Relaxed structures from a DFT study of the gas-phase insertion ScCl3 + SiH2 → Sc(SiH2Cl)Cl2

They can include metastable forms and fragments. Learned potentials proposed many of the starting structures.

A free molecule (3 Cl, 2 H, 1 Sc and 1 Si atoms, singlet), relaxed in ωB97X-D3(BJ):
7
pbc="F F F"
Sc -0.67 -1.138 0.079
Cl 0.464 -3.044 -0.437
Cl -2.943 -1.005 0.063
Si 0.589 1.093 -0.452
H 2.06 1.259 -0.612
H 0.039 2.47 -0.319
Cl 0.462 0.366 1.679
